Relaxed point defects in MgSiAl2In4P8 (P2)

Each is one defect in a periodic cell, named by the atoms that it adds and removes. Nearby atoms may have rearranged, and its site needn't be the most stable one. Unless it was free, the lattice is the bulk crystal's, which may come from another functional.

One interstitial Si atom (Al8In16Mg4P32Si5, charge +3, atomic moments summing to 0.5 μB), relaxed in r2SCAN+rVV10:
65
Lattice="-11.4029 0 -0.0158 -5.6774 0 -11.3018 -5.7014 -11.3701 -0.0079" pbc="T T T"
Si -19.916 -8.512 -11.317
Si -14.237 -8.476 -11.287
In -17.032 -5.73 -11.258
In -11.38 -5.721 -11.305
Mg -5.676 -0.011 -11.285
In -8.508 -2.891 -11.015
P -21.243 -9.83 -10.089
P -15.539 -9.837 -10.062
P -18.693 -7.135 -9.965
P -12.98 -7.148 -9.95
P -12.631 -1.499 -9.894
P -10.007 -4.383 -9.682
P -15.663 -4.296 -9.747
P -6.991 -1.418 -9.746
In -19.885 -11.369 -8.576
In -11.388 -8.56 -8.486
In -17.086 -8.54 -8.497
Al -14.246 -5.735 -8.521
Al -8.518 -5.733 -8.451
Al -17.085 -2.876 -8.494
Al -11.39 -2.877 -8.485
In -14.297 -11.365 -8.402
P -12.77 -4.376 -7.286
P -7.1 -4.294 -7.227
P -4.386 -1.418 -7.201
P -10.145 -1.504 -7.074
P -9.788 -7.153 -7.023
P -15.482 -7.142 -7.029
P -18.634 -9.839 -6.926
P -12.93 -9.828 -6.892
In -14.263 -2.887 -5.948
Mg -17.12 -11.337 -5.653
Si -14.256 -8.508 -5.664
Si -8.528 -8.474 -5.68
In -17.126 -5.726 -5.732
In -11.387 -5.713 -5.672
In -8.541 -2.851 -5.662
Mg -5.694 -0.006 -5.667
P -9.905 -9.775 -4.461
P -15.568 -9.841 -4.405
P -12.996 -7.151 -4.332
P -7.28 -7.144 -4.296
P -7.007 -1.471 -4.189
P -9.949 -4.366 -4.121
P -4.209 -4.271 -4.057
P -12.819 -1.599 -4.114
In -17.074 -8.515 -2.852
In -8.549 -11.097 -2.831
In -11.425 -8.513 -2.831
Al -14.245 -5.822 -2.846
Al -8.538 -5.74 -2.839
Al -11.242 -2.926 -2.831
Al -5.837 -2.919 -2.838
Si -2.834 -2.816 -2.82
In -8.548 -0.005 -2.829
P -7.132 -4.362 -1.552
P -12.87 -4.273 -1.614
P -4.257 -1.596 -1.546
P -10.087 -1.477 -1.473
P -15.492 -7.157 -1.359
P -9.798 -7.145 -1.379
P -12.922 -9.843 -1.271
P -7.186 -9.782 -1.209
Mg -11.366 -11.342 -0.029
In -8.543 -2.856 -0.014

One interstitial In atom (Al8In17Mg4P32Si4, charge +3), loosely relaxed in r2SCAN+rVV10:
65
Lattice="-11.4029 0 -0.0158 -5.6774 0 -11.3018 -5.7014 -11.3701 -0.0079" pbc="T T T"
Si -19.93 -8.514 -11.311
Si -14.23 -8.48 -11.29
In -11.394 -5.722 -11.307
In -14.231 -2.852 -11.301
Mg -17.063 -0.003 -11.314
Mg -17.114 -11.28 -11.246
In -17.007 -5.772 -11.215
In -8.529 -2.885 -11.036
P -21.249 -9.833 -10.076
P -15.521 -9.827 -10.047
P -18.696 -7.149 -9.956
P -12.979 -7.152 -9.947
P -12.666 -1.497 -9.856
P -6.962 -1.439 -9.785
P -10.017 -4.386 -9.695
P -15.654 -4.309 -9.732
In -11.387 -8.557 -8.483
In -17.083 -8.545 -8.493
Al -14.23 -5.733 -8.508
Al -8.531 -5.733 -8.467
Al -17.086 -2.889 -8.499
Al -11.387 -2.875 -8.486
In -14.217 -0.007 -8.532
In -8.551 -0.009 -8.431
P -12.759 -4.374 -7.273
P -7.112 -4.301 -7.244
P -4.415 -1.435 -7.176
P -10.105 -1.502 -7.116
P -15.468 -7.15 -7.031
P -9.785 -7.152 -7.025
P -18.643 -9.826 -6.931
P -12.922 -9.833 -6.9
In -14.244 -2.87 -5.94
In -17.156 -5.763 -5.781
Mg -17.037 -11.272 -5.744
Si -14.237 -8.506 -5.665
Si -8.532 -8.474 -5.673
In -11.373 -5.713 -5.671
In -8.535 -2.848 -5.673
Mg -5.702 0.001 -5.654
P -9.909 -9.775 -4.456
P -15.545 -9.826 -4.403
P -12.98 -7.149 -4.336
P -7.282 -7.147 -4.297
P -12.664 -1.48 -4.236
P -7.012 -1.476 -4.193
P -9.934 -4.363 -4.134
P -4.319 -4.379 -4.088
In -17.074 -8.523 -2.857
Al -11.225 -2.917 -2.852
In -8.553 -11.098 -2.833
In -11.428 -8.518 -2.824
Al -14.246 -5.848 -2.84
Al -8.544 -5.739 -2.837
Al -5.87 -2.92 -2.817
In -2.836 -2.763 -2.832
In -8.548 -0.015 -2.829
P -12.774 -4.376 -1.573
P -7.157 -4.365 -1.534
P -10.082 -1.481 -1.471
P -9.797 -7.156 -1.375
P -4.428 -1.499 -1.438
P -12.942 -9.833 -1.271
P -15.506 -7.163 -1.347
P -7.183 -9.787 -1.211

One interstitial In atom (Al8In17Mg4P32Si4, charge +1), relaxed in r2SCAN+rVV10:
65
Lattice="-11.4029 0 -0.0158 -5.6774 0 -11.3018 -5.7014 -11.3701 -0.0079" pbc="T T T"
Mg -17.075 -11.358 -11.286
In -17.102 -5.677 -11.315
In -11.373 -5.711 -11.304
In -8.545 -2.871 -11.304
Mg -11.375 -11.36 -11.21
Si -14.33 -8.453 -11.197
In -14.143 -2.972 -11.222
P -21.205 -9.822 -10.085
P -15.613 -9.819 -9.986
P -18.684 -7.133 -9.962
P -13 -7.115 -9.937
P -12.673 -1.485 -9.824
P -7.017 -1.5 -9.836
P -15.698 -4.332 -9.727
P -9.977 -4.33 -9.741
In -11.356 -8.52 -8.536
Al -14.239 -5.703 -8.495
Al -8.535 -5.712 -8.493
Al -11.371 -2.878 -8.486
Al -5.707 -2.875 -8.487
In -14.236 -0.031 -8.484
In -8.541 -0.014 -8.479
In -17.126 -8.515 -8.447
P -12.789 -4.329 -7.263
P -7.098 -4.329 -7.237
P -10.061 -1.509 -7.128
P -4.4 -1.491 -7.144
P -12.859 -9.827 -6.985
P -15.469 -7.128 -7.036
P -9.779 -7.141 -7.031
P -18.66 -9.822 -6.904
Mg -17.078 -11.349 -5.77
Si -14.131 -8.46 -5.76
In -14.328 -2.975 -5.759
Mg -11.38 -11.355 -5.692
Si -8.56 -8.49 -5.652
In -17.1 -5.706 -5.691
In -11.37 -5.677 -5.692
In -8.52 -2.872 -5.67
P -15.452 -9.75 -4.48
P -9.901 -9.799 -4.418
P -12.963 -7.109 -4.343
P -7.316 -7.125 -4.322
P -12.778 -1.586 -4.255
P -6.944 -1.518 -4.225
P -4.305 -4.355 -4.082
P -9.949 -4.344 -4.113
Al -14.237 -5.723 -2.874
Al -11.394 -2.989 -2.853
In -17.11 -11.289 -2.847
In -11.398 -8.481 -2.838
In -5.696 -8.411 -2.835
Al -8.55 -5.729 -2.818
Al -5.696 -2.905 -2.832
In -8.369 -0.01 -2.846
In -3.007 -0.004 -2.813
P -7.093 -4.352 -1.584
P -12.841 -4.332 -1.584
P -15.461 -7.128 -1.371
P -10.008 -1.59 -1.449
P -4.442 -1.516 -1.444
P -12.883 -9.806 -1.253
P -9.818 -7.116 -1.339
P -7.312 -9.743 -1.182
Si -14.227 -8.492 -0.024

One interstitial In atom (Al8In17Mg4P32Si4, charge +2, atomic moments summing to 0.6 μB), relaxed in r2SCAN+rVV10:
65
Lattice="-11.4029 0 -0.0158 -5.6774 0 -11.3018 -5.7014 -11.3701 -0.0079" pbc="T T T"
Mg -17.075 -11.351 -11.286
In -11.377 -5.688 -11.303
In -8.542 -2.883 -11.297
Si -14.284 -8.46 -11.235
In -14.128 -2.948 -11.196
Mg -5.663 -0.008 -11.16
P -21.218 -9.811 -10.075
P -15.57 -9.824 -10.024
P -18.683 -7.134 -9.969
P -12.983 -7.123 -9.948
P -12.665 -1.466 -9.807
P -7.021 -1.514 -9.829
P -15.69 -4.331 -9.733
P -9.975 -4.333 -9.734
In -17.107 -8.519 -8.482
In -11.368 -8.52 -8.506
Al -14.233 -5.713 -8.495
Al -8.532 -5.718 -8.491
Al -17.108 -2.882 -8.501
Al -11.368 -2.883 -8.483
In -14.236 -0.01 -8.485
In -8.538 -0.02 -8.479
P -12.793 -4.324 -7.253
P -7.099 -4.329 -7.24
P -4.41 -1.466 -7.158
P -10.055 -1.517 -7.134
P -12.899 -9.825 -6.953
P -15.484 -7.132 -7.034
P -9.78 -7.14 -7.023
P -18.648 -9.809 -6.918
Mg -17.093 -11.367 -5.809
In -14.346 -2.946 -5.786
Mg -11.388 -11.346 -5.691
Si -14.179 -8.462 -5.735
Si -8.548 -8.483 -5.656
In -17.093 -5.684 -5.694
In -11.384 -5.691 -5.688
In -8.522 -2.88 -5.675
P -15.505 -9.801 -4.441
P -9.894 -9.798 -4.428
P -12.986 -7.124 -4.334
P -7.314 -7.103 -4.325
P -12.765 -1.56 -4.211
P -6.937 -1.527 -4.237
P -9.958 -4.349 -4.12
P -4.284 -4.334 -4.086
Al -14.233 -5.715 -2.871
In -17.103 -11.309 -2.846
In -11.398 -8.49 -2.843
In -5.696 -8.36 -2.835
Al -8.554 -5.717 -2.821
Al -11.395 -3.009 -2.848
Al -5.696 -2.905 -2.833
In -8.328 -0.018 -2.846
In -3.059 -0.018 -2.807
P -12.832 -4.343 -1.572
P -7.112 -4.33 -1.582
P -10.025 -1.566 -1.476
P -15.468 -7.109 -1.366
P -9.796 -7.135 -1.356
P -4.454 -1.533 -1.425
P -12.888 -9.801 -1.248
P -7.271 -9.806 -1.227
Si -14.239 -8.486 -0.022
In -11.405 -5.696 -0.015

P in place of one Mg atom (Al8In16Mg3P33Si4, charge +3), relaxed in r2SCAN+rVV10:
64
Lattice="-11.4029 0 -0.0158 -5.6774 0 -11.3018 -5.7014 -11.3701 -0.0079" pbc="T T T"
P -11.38 -11.337 -11.307
Si -14.168 -8.532 -11.229
In -14.239 -2.857 -11.241
P -21.386 -9.984 -10.123
P -15.537 -9.836 -10.061
P -18.766 -7.227 -9.973
P -6.859 -1.309 -9.964
P -12.936 -7.13 -9.948
P -15.686 -4.374 -9.773
P -9.927 -4.285 -9.766
P -12.688 -1.474 -9.834
In -14.216 -11.303 -8.467
In -17.1 -8.543 -8.49
Al -14.217 -5.715 -8.484
Al -8.54 -5.717 -8.506
Al -17.012 -2.885 -8.519
Al -11.364 -2.878 -8.506
In -11.432 -8.522 -8.429
In -14.262 -0.128 -8.429
P -12.775 -4.318 -7.251
P -7.115 -4.28 -7.282
P -10.017 -1.489 -7.198
P -4.43 -1.52 -7.059
P -18.673 -9.846 -6.966
P -15.489 -7.136 -7.043
P -9.781 -7.138 -7.015
P -12.902 -9.836 -6.854
Mg -11.379 -0.007 -5.756
Si -14.239 -8.464 -5.669
Si -8.543 -8.506 -5.661
In -17.092 -5.659 -5.706
In -14.237 -2.914 -5.671
In -8.542 -2.851 -5.662
In -11.382 -5.656 -5.641
Mg -5.702 -0.012 -5.562
P -15.583 -9.823 -4.481
P -9.813 -9.845 -4.371
P -12.986 -7.127 -4.306
P -7.296 -7.132 -4.315
P -12.656 -1.511 -4.257
P -4.306 -4.317 -4.073
P -7.075 -1.485 -4.118
P -9.97 -4.279 -4.042
In -14.274 -11.289 -2.866
In -17.055 -8.514 -2.91
In -11.385 -8.536 -2.853
Al -14.257 -5.712 -2.865
In -2.824 -0.124 -2.886
Al -8.54 -5.71 -2.825
Al -11.47 -2.873 -2.818
Al -5.716 -2.87 -2.817
P -12.789 -4.37 -1.57
P -7.158 -4.272 -1.564
P -4.393 -1.472 -1.48
P -9.712 -7.225 -1.369
P -15.54 -7.128 -1.398
P -10.225 -1.294 -1.354
P -12.938 -9.832 -1.277
P -7.083 -9.987 -1.2
Si -14.314 -8.532 -0.107
In -2.841 -2.868 -0.089
Mg -11.405 -11.364 -0.016
In -11.401 -5.808 -0.02
In -5.705 -5.632 -0.019

P in place of one Mg atom (Al8In16Mg3P33Si4, charge +1), loosely relaxed in r2SCAN+rVV10:
64
Lattice="-11.4029 0 -0.0158 -5.6774 0 -11.3018 -5.7014 -11.3701 -0.0079" pbc="T T T"
Mg -17.083 -11.364 -11.294
In -17.194 -5.697 -11.289
In -11.327 -5.704 -11.301
In -14.085 -3.055 -11.221
P -21.364 -10.06 -10.162
P -15.597 -9.736 -10.092
P -18.788 -7.228 -9.971
P -13.007 -7.082 -9.953
P -6.755 -1.334 -10.015
P -9.911 -4.272 -9.78
P -12.663 -1.519 -9.825
P -15.684 -4.395 -9.726
In -14.163 -11.259 -8.627
In -11.47 -8.585 -8.545
In -17.129 -8.537 -8.468
Al -8.557 -5.723 -8.506
Al -17 -2.862 -8.52
Al -11.328 -2.874 -8.484
In -14.258 -0.124 -8.472
Al -14.218 -5.709 -8.423
P -7.098 -4.297 -7.298
P -9.964 -1.431 -7.253
P -12.771 -4.28 -7.208
P -9.819 -7.174 -7.063
P -15.505 -7.152 -7.003
P -4.396 -1.511 -7.048
P -18.677 -9.862 -6.944
P -12.931 -9.841 -6.879
Si -8.569 -8.503 -5.673
In -11.385 -5.697 -5.66
In -5.701 -5.657 -5.668
In -8.519 -2.826 -5.711
Mg -11.349 -0.014 -5.739
Mg -11.396 -11.361 -5.597
Si -14.279 -8.508 -5.633
In -14.184 -2.833 -5.596
P -15.612 -9.847 -4.384
P -9.841 -9.822 -4.366
P -13.012 -7.139 -4.312
P -7.321 -7.133 -4.324
P -7.029 -1.502 -4.152
P -9.966 -4.27 -4.118
P -4.277 -4.311 -4.087
P -12.632 -1.421 -4.134
Al -14.273 -5.73 -2.852
Al -8.565 -5.691 -2.861
In -5.794 -8.574 -2.788
In -11.425 -8.526 -2.84
Al -11.395 -2.883 -2.799
Al -5.68 -2.874 -2.823
In -8.59 -0.048 -2.818
In -8.48 -11.302 -2.748
P -7.05 -4.382 -1.607
P -12.844 -4.316 -1.599
P -4.398 -1.431 -1.497
P -15.524 -7.185 -1.401
P -9.905 -7.035 -1.398
P -12.948 -9.878 -1.284
P -9.977 -1.63 -1.295
P -7.277 -9.765 -1.038
P -11.253 -0.125 -0.213
Si -14.316 -8.587 -0.089
In -2.825 -2.786 -0.086
Si -8.666 -8.341 -0.037

P in place of one Mg atom (Al8In16Mg3P33Si4, charge +2, atomic moments summing to 0.5 μB), loosely relaxed in r2SCAN+rVV10:
64
Lattice="-11.4029 0 -0.0158 -5.6774 0 -11.3018 -5.7014 -11.3701 -0.0079" pbc="T T T"
Mg -17.082 -11.364 -11.306
Si -14.243 -8.45 -11.295
In -17.133 -5.753 -11.31
In -14.169 -2.946 -11.237
P -21.363 -10.018 -10.118
P -15.557 -9.793 -10.08
P -18.775 -7.226 -9.974
P -12.967 -7.116 -9.957
P -6.808 -1.328 -9.97
P -15.684 -4.383 -9.752
P -9.916 -4.279 -9.776
P -12.674 -1.498 -9.83
In -14.195 -11.287 -8.535
In -17.108 -8.539 -8.487
In -11.446 -8.549 -8.478
Al -14.217 -5.717 -8.464
Al -8.546 -5.72 -8.507
Al -17.003 -2.879 -8.511
Al -11.346 -2.88 -8.497
In -14.25 -0.129 -8.439
P -7.107 -4.289 -7.287
P -12.774 -4.305 -7.236
P -9.998 -1.464 -7.219
P -18.665 -9.851 -6.954
P -9.797 -7.153 -7.038
P -15.495 -7.144 -7.026
P -4.41 -1.517 -7.049
P -12.918 -9.837 -6.866
Si -14.258 -8.484 -5.651
Si -8.553 -8.505 -5.669
In -11.384 -5.676 -5.65
In -5.694 -5.66 -5.682
In -8.531 -2.838 -5.682
Mg -11.363 -0.009 -5.743
In -14.209 -2.88 -5.636
Mg -5.704 -0.004 -5.578
P -15.595 -9.832 -4.432
P -9.835 -9.829 -4.378
P -13 -7.131 -4.308
P -7.311 -7.128 -4.323
P -12.647 -1.468 -4.199
P -9.972 -4.272 -4.079
P -4.293 -4.316 -4.079
P -7.055 -1.491 -4.132
In -5.719 -8.532 -2.854
Al -14.265 -5.72 -2.856
In -14.287 -11.351 -2.84
In -11.406 -8.529 -2.844
Al -8.557 -5.701 -2.845
Al -11.434 -2.874 -2.805
Al -5.701 -2.874 -2.821
In -2.814 -0.034 -2.831
P -12.816 -4.341 -1.583
P -7.11 -4.326 -1.585
P -4.398 -1.454 -1.489
P -15.532 -7.157 -1.398
P -9.806 -7.133 -1.381
P -12.944 -9.854 -1.277
P -10.104 -1.461 -1.321
P -7.201 -9.861 -1.168
Si -14.316 -8.561 -0.092
In -2.83 -2.823 -0.086
P -11.331 -0.041 -0.075
In -5.678 -5.666 -0.012

P in place of one In atom (Al8In15Mg4P33Si4, charge +2), relaxed in r2SCAN+rVV10:
64
Lattice="-11.4029 0 -0.0158 -5.6774 0 -11.3018 -5.7014 -11.3701 -0.0079" pbc="T T T"
Si -19.931 -8.532 -11.318
Si -14.226 -8.456 -11.311
In -17.101 -5.705 -11.281
Mg -11.32 -0.021 -11.291
P -21.285 -9.849 -10.083
P -15.536 -9.801 -10.073
P -18.695 -7.168 -9.953
P -12.948 -7.119 -9.955
P -7.194 -1.705 -10.034
P -9.817 -4.191 -9.921
P -12.683 -1.465 -9.852
P -15.662 -4.34 -9.762
Al -17.146 -2.97 -8.555
In -17.085 -8.542 -8.471
In -11.384 -8.541 -8.474
Al -14.212 -5.712 -8.503
Al -8.489 -5.703 -8.489
Al -11.326 -2.808 -8.527
In -14.248 -0.004 -8.513
In -8.599 -0.031 -8.495
P -12.734 -4.305 -7.315
P -7.125 -4.313 -7.18
P -4.484 -1.473 -7.246
P -10.047 -1.505 -7.077
P -15.466 -7.137 -7.032
P -9.799 -7.117 -7.024
P -12.918 -9.859 -6.922
P -18.642 -9.839 -6.919
In -14.275 -2.838 -5.797
Mg -17.092 -11.353 -5.665
Si -14.236 -8.494 -5.665
Si -8.54 -8.493 -5.653
In -17.089 -5.715 -5.678
In -11.395 -5.659 -5.667
Mg -5.692 -0.02 -5.652
In -8.509 -2.842 -5.537
P -15.542 -9.833 -4.415
P -9.872 -9.848 -4.398
P -12.984 -7.108 -4.302
P -7.307 -7.128 -4.298
P -12.748 -1.499 -4.242
P -4.252 -4.315 -4.137
P -6.905 -1.476 -4.061
P -10.055 -4.31 -4.016
In -17.1 -8.537 -2.868
In -11.411 -8.532 -2.847
Al -14.293 -5.698 -2.838
Al -8.569 -5.711 -2.832
Al -5.637 -2.973 -2.776
Al -11.459 -2.806 -2.803
In -8.542 -0.004 -2.807
In -2.794 -0.023 -2.811
P -7.123 -4.337 -1.57
P -10.104 -1.469 -1.47
P -15.485 -7.167 -1.385
P -9.827 -7.123 -1.375
P -12.961 -4.188 -1.408
P -12.903 -9.852 -1.252
P -7.243 -9.802 -1.252
P -4.194 -1.705 -1.277
In -5.681 -5.699 -0.052
In -8.551 -2.851 -0.015
P -2.852 -2.922 -0.012
Mg -0.058 -0.021 -0.016

P in place of one In atom (Al8In15Mg4P33Si4, charge +1, atomic moments summing to 0.5 μB), loosely relaxed in r2SCAN+rVV10:
64
Lattice="-11.4029 0 -0.0158 -5.6774 0 -11.3018 -5.7014 -11.3701 -0.0079" pbc="T T T"
P -8.508 -2.918 -11.278
Mg -11.323 -0.022 -11.286
Mg -5.739 -0.032 -11.293
P -21.279 -9.845 -10.084
P -15.539 -9.798 -10.068
P -18.7 -7.148 -9.965
P -12.952 -7.112 -9.962
P -7.207 -1.626 -9.967
P -9.871 -4.189 -9.867
P -15.685 -4.337 -9.772
P -12.69 -1.468 -9.843
Al -17.16 -2.937 -8.566
In -17.093 -8.527 -8.484
In -11.389 -8.536 -8.481
Al -14.225 -5.704 -8.509
Al -8.513 -5.686 -8.499
Al -11.344 -2.819 -8.503
In -14.253 -0.007 -8.504
In -8.573 -0.007 -8.479
P -12.759 -4.306 -7.292
P -7.118 -4.315 -7.198
P -4.479 -1.481 -7.229
P -10.05 -1.491 -7.082
P -15.471 -7.137 -7.034
P -9.792 -7.123 -7.028
P -18.639 -9.834 -6.921
P -12.918 -9.847 -6.918
In -14.283 -2.843 -5.767
Mg -17.095 -11.356 -5.662
Si -14.231 -8.498 -5.672
In -17.089 -5.705 -5.68
In -11.393 -5.665 -5.667
Mg -5.693 -0.013 -5.651
Si -8.541 -8.499 -5.649
In -8.494 -2.835 -5.566
P -9.858 -9.86 -4.388
P -15.543 -9.836 -4.418
P -12.982 -7.127 -4.317
P -7.297 -7.136 -4.302
P -12.74 -1.504 -4.235
P -10.011 -4.31 -4.056
P -4.26 -4.325 -4.12
P -6.905 -1.475 -4.063
In -17.092 -8.54 -2.86
Al -14.249 -5.714 -2.864
In -11.409 -8.536 -2.847
Al -8.558 -5.715 -2.839
Al -5.626 -2.957 -2.76
Al -11.449 -2.859 -2.829
In -2.801 -0.053 -2.785
In -8.552 -0.016 -2.803
P -7.122 -4.332 -1.57
P -12.925 -4.262 -1.526
P -10.125 -1.485 -1.476
P -15.481 -7.155 -1.392
P -9.815 -7.13 -1.377
P -12.909 -9.854 -1.25
P -7.235 -9.813 -1.25
P -4.209 -1.691 -1.255
Si -14.256 -8.521 -0.02
Si -8.546 -8.463 -0.011
In -11.438 -5.691 -0.03
In -5.668 -5.68 -0.042
In -8.559 -2.85 -0.014

Mg in place of one P atom (Al8In16Mg5P31Si4, charge +1), loosely relaxed in r2SCAN+rVV10:
64
Lattice="-11.4029 0 -0.0158 -5.6774 0 -11.3018 -5.7014 -11.3701 -0.0079" pbc="T T T"
Mg -6.001 -0.116 -10.938
P -21.294 -9.839 -10.106
P -15.6 -9.71 -10.097
P -12.952 -7.165 -9.977
P -18.706 -7.123 -9.991
P -15.555 -4.452 -9.866
P -12.682 -1.463 -9.868
P -9.952 -4.313 -9.786
In -13.787 -11.016 -8.86
Mg -8.232 -2.543 -8.769
In -19.933 -11.34 -8.551
In -17.1 -8.473 -8.49
In -11.348 -8.52 -8.462
Al -14.155 -5.753 -8.499
Al -8.557 -5.743 -8.511
Al -16.857 -3.139 -8.519
Al -11.369 -2.84 -8.518
P -12.768 -4.287 -7.26
P -9.868 -1.37 -7.345
P -7.091 -4.323 -7.236
P -4.472 -1.464 -7.246
P -15.478 -7.101 -7.019
P -9.764 -7.113 -6.996
P -18.617 -9.819 -6.946
P -12.929 -9.724 -6.846
Mg -16.982 -11.339 -5.791
Mg -11.451 -11.359 -5.68
Si -8.524 -8.492 -5.663
In -11.39 -5.657 -5.66
In -14.243 -2.813 -5.742
Si -14.254 -8.438 -5.619
In -17.063 -5.704 -5.616
In -8.505 -2.745 -5.592
P -9.849 -9.847 -4.451
P -15.57 -9.809 -4.403
P -12.991 -7.099 -4.301
P -7.286 -7.143 -4.294
P -12.634 -1.454 -4.306
P -9.936 -4.268 -4.137
P -4.266 -4.257 -4.116
P -7.012 -1.399 -4.067
In -11.41 -8.563 -2.878
Al -14.267 -5.703 -2.883
Al -8.52 -5.67 -2.872
Al -11.37 -2.842 -2.888
In -2.787 -0.001 -2.888
In -5.716 -8.567 -2.793
Al -5.653 -2.843 -2.808
In -14.366 -11.359 -2.719
P -12.709 -4.406 -1.728
P -7.09 -4.285 -1.599
P -9.77 -7.143 -1.464
P -4.272 -1.491 -1.468
P -15.496 -7.129 -1.4
P -12.925 -9.833 -1.251
P -10.283 -1.444 -1.331
P -7.232 -9.875 -1.219
In -2.584 -2.905 -0.167
Si -8.568 -8.468 -0.063
In -11.39 -5.769 -0.087
In -8.545 -2.815 -0.066
Si -14.268 -8.502 -0.032
In -5.718 -5.703 -0.045
Mg -5.63 0.001 -0.017

Mg in place of one P atom (Al8In16Mg5P31Si4, charge +3), loosely relaxed in r2SCAN+rVV10:
64
Lattice="-11.4029 0 -0.0158 -5.6774 0 -11.3018 -5.7014 -11.3701 -0.0079" pbc="T T T"
Mg -5.882 -0.081 -11.126
P -15.579 -9.731 -10.156
P -21.288 -9.864 -10.09
P -18.696 -7.163 -10
P -12.919 -7.13 -9.988
P -12.665 -1.458 -9.867
P -15.575 -4.405 -9.843
P -9.917 -4.283 -9.793
Mg -8.237 -2.588 -8.741
In -14.205 -11.086 -8.578
In -19.895 -11.341 -8.541
In -17.093 -8.497 -8.495
In -11.314 -8.487 -8.5
Al -8.513 -5.758 -8.53
Al -14.149 -5.74 -8.514
Al -11.402 -2.865 -8.529
Al -16.671 -3.189 -8.255
P -12.769 -4.299 -7.258
P -7.078 -4.317 -7.231
P -9.946 -1.463 -7.247
P -15.452 -7.127 -7.056
P -4.376 -1.423 -7.145
P -9.75 -7.098 -7.023
P -18.605 -9.817 -6.943
P -12.847 -9.771 -6.909
Mg -17.023 -11.337 -5.743
Si -14.23 -8.473 -5.665
Si -8.516 -8.474 -5.683
In -11.378 -5.668 -5.678
In -14.182 -2.824 -5.683
Mg -11.415 -11.366 -5.625
In -17.016 -5.752 -5.609
In -8.512 -2.806 -5.535
P -9.847 -9.798 -4.459
P -15.545 -9.821 -4.438
P -12.971 -7.115 -4.333
P -7.284 -7.135 -4.303
P -12.624 -1.454 -4.254
P -9.969 -4.305 -4.108
P -4.255 -4.269 -4.117
P -7.035 -1.406 -4.1
In -8.483 -11.321 -2.937
In -17.086 -8.555 -2.851
In -11.396 -8.537 -2.864
Al -14.252 -5.71 -2.886
Al -8.522 -5.681 -2.86
Al -11.372 -2.854 -2.864
Al -5.694 -2.861 -2.865
In -14.351 -11.357 -2.749
P -12.756 -4.347 -1.649
P -7.098 -4.275 -1.606
P -4.392 -1.382 -1.592
P -15.489 -7.131 -1.411
P -9.777 -7.12 -1.428
P -10.217 -1.473 -1.373
P -12.946 -9.815 -1.279
P -7.225 -9.842 -1.25
In -2.872 -2.844 -0.309
Mg -11.403 -11.344 -0.055
Si -8.52 -8.437 -0.069
In -11.411 -5.746 -0.052
In -5.699 -5.685 -0.095
In -8.521 -2.807 -0.053
Si -14.285 -8.515 -0.049

Mg in place of one P atom (Al8In16Mg5P31Si4, charge +5), relaxed in r2SCAN+rVV10:
64
Lattice="-11.4029 0 -0.0158 -5.6774 0 -11.3018 -5.7014 -11.3701 -0.0079" pbc="T T T"
P -15.599 -9.729 -10.168
P -21.193 -9.79 -10.052
P -12.918 -7.156 -9.968
P -18.665 -7.12 -10.022
P -12.666 -1.451 -9.874
P -15.546 -4.41 -9.841
P -9.948 -4.321 -9.773
Mg -8.393 -2.731 -8.625
In -19.875 -11.353 -8.529
In -17.123 -8.456 -8.5
In -11.312 -8.489 -8.497
Al -14.141 -5.751 -8.508
Al -8.496 -5.801 -8.518
Al -11.463 -2.863 -8.533
In -14.522 -10.82 -8.246
Al -16.604 -3.265 -8.194
P -12.774 -4.312 -7.246
P -7.076 -4.321 -7.227
P -9.956 -1.489 -7.211
P -4.401 -1.414 -7.181
P -15.441 -7.131 -7.051
P -9.755 -7.109 -7.019
P -18.597 -9.811 -6.949
P -12.824 -9.732 -6.843
Mg -17.052 -11.294 -5.689
Si -8.512 -8.481 -5.687
In -11.364 -5.67 -5.679
In -14.206 -2.831 -5.705
Si -14.214 -8.435 -5.622
In -16.992 -5.773 -5.587
Mg -5.69 -0.006 -5.616
In -8.495 -2.832 -5.464
P -9.844 -9.8 -4.468
P -15.526 -9.809 -4.425
P -12.941 -7.107 -4.322
P -7.295 -7.124 -4.318
P -12.636 -1.476 -4.281
P -9.98 -4.322 -4.09
P -4.247 -4.266 -4.114
P -7.014 -1.397 -4.109
In -8.482 -11.34 -2.974
In -17.092 -8.527 -2.879
In -11.374 -8.541 -2.865
Al -14.235 -5.732 -2.915
Al -8.519 -5.688 -2.852
Al -11.391 -2.858 -2.885
Al -5.708 -2.864 -2.879
In -14.314 -11.35 -2.759
P -12.742 -4.377 -1.667
P -7.089 -4.284 -1.605
P -4.405 -1.365 -1.598
P -15.475 -7.131 -1.422
P -9.769 -7.124 -1.419
P -10.163 -1.529 -1.417
P -12.923 -9.804 -1.284
P -7.267 -9.817 -1.299
In -3.147 -3.142 -0.524
Mg -16.961 -11.142 -0.18
Si -14.234 -8.477 -0.059
Si -8.515 -8.428 -0.058
In -5.738 -5.752 -0.12
In -11.372 -5.733 -0.052
Mg -11.416 -11.345 -0.049
In -8.493 -2.826 -0.044
